Relaxed point defects in GaLiO2 (Pna21)

Each is one defect in a periodic cell, named by the atoms that it adds and removes. Nearby atoms may have rearranged, and its site needn't be the most stable one. Unless it was free, the lattice is the bulk crystal's, which may come from another functional.

One O vacancy (Ga32Li32O63), relaxed in r2SCAN:
127
Lattice="0 6.3511 -10.0151 0 0 -20.0302 -10.789 -12.7022 10.0151" pbc="T T T"
Ga -0.416 5.579 -27.514
O -0.236 5.719 -25.678
Ga -2.266 2.37 -25.038
O -2.325 2.45 -23.187
Li -3.144 0.786 -22.557
Li -0.451 2.395 -22.573
Ga -0.431 5.573 -22.567
Ga -5.83 -0.812 -22.519
O -5.772 -0.729 -20.671
O -0.377 5.636 -20.704
O -3.187 0.867 -20.576
O -0.498 2.314 -20.602
Ga -7.638 -3.959 -20.052
Li -4.942 -2.392 -20.039
Li -2.247 -0.792 -20.038
Ga -2.256 2.379 -20.043
O -7.725 -3.892 -18.198
O -2.314 2.453 -18.19
O -4.899 -2.315 -18.057
O -2.179 -0.87 -18.043
Li -8.532 -5.572 -17.838
Li -5.872 -3.977 -17.522
Ga -3.136 -2.37 -17.513
Ga -5.84 -0.808 -17.52
Li -3.13 0.79 -17.545
Li -0.44 2.392 -17.545
Ga -0.451 5.552 -17.529
O -3.081 -2.45 -15.662
O -5.774 -0.727 -15.669
O -0.395 5.642 -15.676
O -6.048 -4.133 -15.561
O -3.172 0.865 -15.572
O -0.466 2.31 -15.579
Li -10.332 -8.717 -15.047
Li -7.539 -7.329 -14.986
Ga -4.997 -5.552 -15.017
Ga -7.866 -4.146 -15.034
Li -5.028 -2.427 -15.045
Li -2.198 -0.765 -15.048
Ga -2.212 2.355 -15.022
O -5.019 -5.644 -13.165
O -7.725 -3.913 -13.162
O -2.312 2.45 -13.169
O -10.296 -8.652 -13.081
O -7.589 -7.237 -13.078
O -4.905 -2.313 -13.072
O -2.196 -0.873 -13.081
Li -5.858 -3.973 -12.563
Ga -8.544 -8.734 -12.528
Li -8.532 -5.563 -12.505
Ga -3.141 -2.371 -12.534
Ga -5.84 -0.811 -12.52
Li -3.131 0.785 -12.54
Li -0.432 2.381 -12.549
Ga -0.451 5.547 -12.531
O -8.471 -8.8 -10.68
O -3.078 -2.453 -10.679
O -5.77 -0.724 -10.665
O -0.382 5.632 -10.678
O -5.884 -4.056 -10.566
O -3.188 0.874 -10.56
O -0.489 2.306 -10.561
O -8.579 -5.49 -10.547
Ga -10.36 -11.892 -10.049
Li -10.352 -8.726 -10.046
Li -7.65 -7.145 -10.023
Ga -4.946 -5.554 -10.012
Ga -7.643 -3.981 -10.02
Li -4.947 -2.394 -10.045
Li -2.25 -0.792 -10.047
Ga -2.248 2.376 -10.012
O -10.404 -11.966 -8.194
O -5.011 -5.643 -8.16
O -7.707 -3.902 -8.164
O -2.322 2.458 -8.16
O -10.297 -8.646 -8.07
O -7.597 -7.235 -8.055
O -4.898 -2.314 -8.062
O -2.212 -0.874 -8.061
Ga -8.544 -8.729 -7.494
Li -8.537 -5.574 -7.54
Li -5.83 -3.979 -7.529
Ga -3.136 -2.384 -7.509
Ga -5.83 -0.815 -7.514
Li -3.151 0.792 -7.533
Li -0.448 2.39 -7.534
O -8.479 -8.831 -5.653
O -3.062 -2.477 -5.659
O -5.773 -0.755 -5.659
O -8.59 -5.501 -5.559
O -3.235 0.886 -5.558
O -0.502 2.308 -5.554
O -5.877 -4.069 -5.55
Ga -10.108 -11.797 -5.026
Li -10.355 -8.727 -5.035
Li -7.65 -7.183 -5.021
Ga -4.927 -5.57 -5.004
Ga -7.636 -4.02 -5.004
Li -4.923 -2.416 -5.026
Li -2.275 -0.791 -5.035
O -10.381 -11.968 -3.161
O -5.009 -5.643 -3.152
O -7.712 -3.906 -3.153
O -10.298 -8.651 -3.057
O -2.21 -0.875 -3.06
O -7.602 -7.227 -3.04
O -4.898 -2.312 -3.05
Ga -8.537 -8.742 -2.513
Li -8.534 -5.575 -2.52
Li -5.827 -3.975 -2.53
Ga -3.136 -2.382 -2.505
O -8.47 -8.812 -0.651
O -5.879 -4.048 -0.555
O -3.071 -2.454 -0.65
O -8.579 -5.48 -0.525
Ga -10.346 -11.904 -0.006
Li -10.347 -8.733 -0.02
Li -7.642 -7.16 -0.041
Ga -4.947 -5.553 -0.001
O -10.417 -11.98 1.849
O -5.031 -5.635 1.852
O -10.294 -8.643 1.965
O -7.604 -7.227 1.977
Ga -8.538 -8.745 2.505
O -8.452 -8.84 4.358
Ga -10.351 -11.898 5.006
O -10.413 -11.98 6.86
